Relaxed structures from a DFT study of Ru at the coincidence interface of Cu(111) with Si-terminated 3C-SiC(111)

They can include metastable forms and reference structures, such as a clean host or a free molecule. Learned potentials proposed many of the starting structures, and made any amorphous part.

A slab (C36Cu90RuSi36, net moment 6.5 μB), relaxed in r2SCAN with the first 31 atoms held:
163
Lattice="8.8487 2.1895 0 -6.3205 6.5684 0 0 0 35.41" pbc="T T F"
Si -2.102 2.193 14.074
Si 0.854 2.906 14.081
Si 3.801 3.646 14.077
Si -4.214 4.379 14.081
Si -1.255 5.105 14.096
Si 1.691 5.828 14.074
Si -6.311 6.565 14.053
Si -3.354 7.295 14.074
Si -0.404 8.031 14.081
C 4.23 1.941 14.643
C 2.111 4.127 14.643
C 5.064 4.869 14.643
C 1.278 1.195 14.693
C 7.186 2.686 14.693
C -0.829 3.401 14.708
C -2.944 5.589 14.708
C 0.008 6.327 14.708
C 2.941 7.057 14.693
Cu -1.25 2.238 16.516
Cu -0.014 4.308 16.505
Cu -2.566 4.429 16.505
Cu -3.741 6.535 16.516
Cu 1.226 6.544 16.516
Cu -6.311 6.565 16.517
Cu -1.185 6.579 16.505
Cu 1.317 2.078 16.568
Cu 3.895 2.175 16.596
Cu 6.401 2.278 16.568
Cu 2.481 4.3 16.596
Cu 5.029 4.463 16.596
Cu 3.686 6.581 16.568
Si -2.099 2.188 6.505
Si 0.851 2.918 6.506
Si 3.802 3.646 6.504
Si -4.202 4.375 6.506
Si -1.255 5.106 6.501
Si 1.694 5.833 6.506
Si -6.311 6.565 6.502
Si -3.359 7.295 6.505
Si -0.414 8.023 6.505
C 1.274 1.214 7.109
C 4.223 1.943 7.118
C 7.172 2.673 7.11
C -0.834 3.403 7.114
C 2.116 4.132 7.118
C 5.065 4.863 7.118
C -2.939 5.593 7.114
C 0.009 6.321 7.114
C 2.959 7.051 7.109
Si 1.274 1.214 9.018
Si 4.224 1.943 9.024
Si 7.172 2.673 9.018
Si -0.834 3.403 9.023
Si 2.116 4.132 9.024
Si 5.065 4.863 9.024
Si -2.939 5.593 9.023
Si 0.009 6.321 9.023
Si 2.959 7.051 9.018
C -0.412 1.699 9.637
C 2.537 2.428 9.643
C 5.489 3.16 9.643
C -2.519 3.891 9.647
C 0.429 4.618 9.647
C 3.379 5.351 9.643
C -4.626 6.079 9.636
C -1.674 6.808 9.647
C 1.274 7.539 9.636
Si -0.412 1.7 11.539
Si 2.538 2.428 11.547
Si 5.488 3.161 11.547
Si 3.378 5.349 11.547
Si -4.625 6.078 11.538
Si 1.272 7.538 11.538
Si -2.521 3.892 11.553
Si 0.429 4.616 11.553
Si -1.673 6.808 11.553
C -2.092 2.188 12.164
C 0.85 2.909 12.166
C 3.801 3.646 12.157
C -4.21 4.381 12.166
C -1.255 5.105 12.182
C 1.69 5.839 12.164
C -6.311 6.565 12.155
C -3.363 7.289 12.164
C -0.405 8.026 12.166
Cu -0.009 1.449 18.611
Cu 2.555 1.457 18.622
Cu 5.097 1.454 18.614
Cu -1.28 3.649 18.585
Cu 1.255 3.618 18.612
Cu 3.8 3.644 18.629
Cu 6.318 3.659 18.622
Cu 0.017 5.813 18.587
Cu 2.529 5.814 18.619
Cu -5.046 5.852 18.611
Cu -2.506 5.853 18.587
Cu 5.052 5.864 18.613
Cu 1.286 8.011 18.613
Cu 1.267 0.724 20.679
Cu -2.527 2.918 20.674
Cu -0.006 2.907 20.669
Cu 2.531 2.909 20.687
Cu 5.064 2.908 20.69
Cu 7.588 2.908 20.682
Cu -3.787 5.115 20.67
Cu -1.259 5.103 20.66
Cu 1.266 5.093 20.674
Cu 3.8 5.104 20.685
Cu -2.513 7.291 20.677
Cu 0.015 7.285 20.676
Cu 2.535 7.287 20.678
Cu -1.267 2.181 22.738
Cu 1.259 2.179 22.741
Cu 3.792 2.178 22.746
Cu 6.323 2.178 22.746
Cu -2.53 4.376 22.732
Cu -0.002 4.367 22.733
Cu 2.532 4.37 22.738
Cu 5.061 4.371 22.74
Cu -3.791 6.564 22.739
Cu -1.259 6.557 22.741
Cu 1.265 6.552 22.739
Cu 3.795 6.563 22.736
Cu 2.528 8.743 22.741
Cu -0.007 1.44 24.798
Cu 5.054 1.449 24.815
Cu 2.522 1.452 24.807
Cu -1.277 3.647 24.795
Cu 1.27 3.642 24.798
Cu 3.799 3.638 24.805
Cu 6.32 3.639 24.807
Cu -5.059 5.828 24.799
Cu -2.534 5.838 24.805
Cu -0.003 5.824 24.806
Cu 2.529 5.828 24.799
Cu 5.052 5.832 24.798
Cu 1.257 8.007 24.807
Cu 1.271 0.695 26.87
Cu -2.563 2.904 26.87
Ru -0.009 2.906 26.92
Cu 2.552 2.904 26.874
Cu 5.055 2.902 26.874
Cu 7.562 2.879 26.872
Cu -3.798 5.095 26.861
Cu -1.283 5.12 26.872
Cu 1.272 5.117 26.871
Cu 3.786 5.097 26.862
Cu -2.535 7.29 26.873
Cu -0.011 7.28 26.873
Cu 2.527 7.283 26.862
Cu 3.794 2.17 28.933
Cu 6.306 2.171 28.931
Cu -2.54 4.369 28.915
Cu 2.53 4.369 28.917
Cu 5.039 4.361 28.922
Cu -3.789 6.548 28.92
Cu -1.268 6.563 28.932
Cu 1.262 6.566 28.92
Cu 3.788 6.554 28.906
Cu 2.523 8.735 28.915
Cu -1.299 2.16 28.955
Cu 1.284 2.159 28.954
Cu -0.003 4.398 28.954

A slab (C36Cu90RuSi36, net moment 6.3 μB), relaxed in r2SCAN with the first 31 atoms held:
163
Lattice="8.8487 2.1895 0 -6.3205 6.5684 0 0 0 35.41" pbc="T T F"
Si -2.102 2.193 14.074
Si 0.854 2.906 14.081
Si 3.801 3.646 14.077
Si -4.214 4.379 14.081
Si -1.255 5.105 14.096
Si 1.691 5.828 14.074
Si -6.311 6.565 14.053
Si -3.354 7.295 14.074
Si -0.404 8.031 14.081
C 4.23 1.941 14.643
C 2.111 4.127 14.643
C 5.064 4.869 14.643
C 1.278 1.195 14.693
C 7.186 2.686 14.693
C -0.829 3.401 14.708
C -2.944 5.589 14.708
C 0.008 6.327 14.708
C 2.941 7.057 14.693
Cu -1.25 2.238 16.516
Cu -0.014 4.308 16.505
Cu -2.566 4.429 16.505
Cu -3.741 6.535 16.516
Cu 1.226 6.544 16.516
Cu -6.311 6.565 16.517
Cu -1.185 6.579 16.505
Cu 1.317 2.078 16.568
Cu 3.895 2.175 16.596
Cu 6.401 2.278 16.568
Cu 2.481 4.3 16.596
Cu 5.029 4.463 16.596
Cu 3.686 6.581 16.568
Ru 4.222 1.944 5.03
Si 0.86 2.914 6.464
Si 6.743 4.369 6.464
Si -1.258 5.115 6.463
Si 1.702 5.842 6.479
Si 4.635 6.568 6.479
Si 2.539 8.744 6.476
Si 2.981 0.747 6.557
Si 5.879 1.464 6.557
Si 3.808 3.616 6.56
C 1.274 1.209 7.09
C 7.173 2.669 7.09
C -0.835 3.403 7.074
C 2.118 4.134 7.095
C 5.062 4.863 7.095
C -2.943 5.593 7.094
C 0.011 6.324 7.094
C 2.958 7.051 7.113
C 4.223 1.942 7.25
Si 1.274 1.212 9.012
Si 7.172 2.671 9.012
Si -0.835 3.403 8.993
Si 2.116 4.132 9.018
Si 5.064 4.863 9.019
Si -2.941 5.593 9.017
Si 0.01 6.322 9.017
Si 2.958 7.051 9.014
Si 4.223 1.943 9.096
C -0.413 1.701 9.618
C -2.517 3.89 9.627
C 0.427 4.616 9.627
C 3.379 5.349 9.636
C -4.626 6.079 9.631
C 1.272 7.539 9.631
C 2.528 2.43 9.653
C 5.495 3.165 9.653
C -1.673 6.799 9.657
Si -0.412 1.701 11.532
Si -2.52 3.891 11.546
Si 0.428 4.615 11.546
Si 3.378 5.348 11.545
Si -4.625 6.078 11.537
Si 1.272 7.538 11.537
Si 2.533 2.429 11.557
Si 5.491 3.165 11.557
Si -1.672 6.803 11.562
C -6.312 6.566 12.148
C -2.089 2.191 12.16
C 0.846 2.911 12.163
C 3.801 3.646 12.155
C -4.208 4.38 12.159
C -1.254 5.101 12.178
C 1.689 5.838 12.156
C -3.363 7.289 12.162
C -0.405 8.026 12.165
Cu -0.008 1.45 18.612
Cu 2.555 1.456 18.62
Cu 5.099 1.454 18.613
Cu -1.279 3.648 18.587
Cu 1.256 3.616 18.614
Cu 3.802 3.644 18.628
Cu 6.319 3.66 18.621
Cu 0.018 5.812 18.587
Cu 2.531 5.816 18.619
Cu -5.043 5.851 18.611
Cu -2.504 5.853 18.587
Cu 5.05 5.863 18.613
Cu 1.288 8.01 18.612
Cu 1.27 0.722 20.679
Cu -2.526 2.916 20.676
Cu -0.005 2.905 20.673
Cu 2.533 2.906 20.687
Cu 5.066 2.907 20.688
Cu 7.589 2.906 20.68
Cu -3.782 5.111 20.673
Cu -1.257 5.1 20.661
Cu 1.269 5.09 20.674
Cu 3.8 5.101 20.687
Cu -2.512 7.29 20.675
Cu 0.017 7.281 20.672
Cu 2.539 7.288 20.68
Cu -1.266 2.176 22.74
Cu 1.264 2.174 22.742
Cu 3.796 2.176 22.747
Cu 6.324 2.172 22.741
Cu -2.524 4.371 22.735
Cu 0.001 4.363 22.736
Cu 2.531 4.364 22.739
Cu 5.059 4.367 22.741
Cu -3.785 6.561 22.738
Cu -1.256 6.556 22.737
Cu 1.269 6.55 22.736
Cu 3.799 6.56 22.737
Cu 2.531 8.744 22.741
Cu -0.004 1.443 24.801
Cu 2.53 1.447 24.813
Cu 5.054 1.446 24.814
Cu -1.266 3.634 24.8
Cu 1.269 3.63 24.802
Cu 3.792 3.632 24.813
Cu 6.312 3.63 24.802
Cu -5.055 5.829 24.798
Cu -2.526 5.832 24.802
Cu 0.003 5.823 24.802
Cu 2.532 5.823 24.798
Cu 5.055 5.826 24.801
Cu 1.262 8.01 24.799
Cu -0.003 2.902 26.85
Cu 7.575 2.897 26.846
Cu -3.792 5.09 26.846
Cu 1.263 5.082 26.848
Cu 2.527 7.277 26.846
Cu 1.265 0.715 26.858
Cu -2.531 2.894 26.85
Cu 2.545 2.886 26.896
Cu 5.032 2.886 26.896
Cu -1.271 5.087 26.851
Cu 3.791 5.079 26.859
Cu -2.531 7.299 26.895
Cu -0.011 7.277 26.86
Cu -1.277 2.166 28.897
Cu 1.235 2.167 28.87
Cu 6.34 2.164 28.87
Cu 0.001 4.349 28.9
Cu -2.528 4.363 28.899
Cu 2.514 4.38 28.871
Cu 5.064 4.378 28.872
Cu -3.81 6.525 28.868
Cu -1.255 6.524 28.872
Cu 3.786 6.541 28.897
Cu 1.258 6.551 28.898
Cu 2.53 8.735 28.896
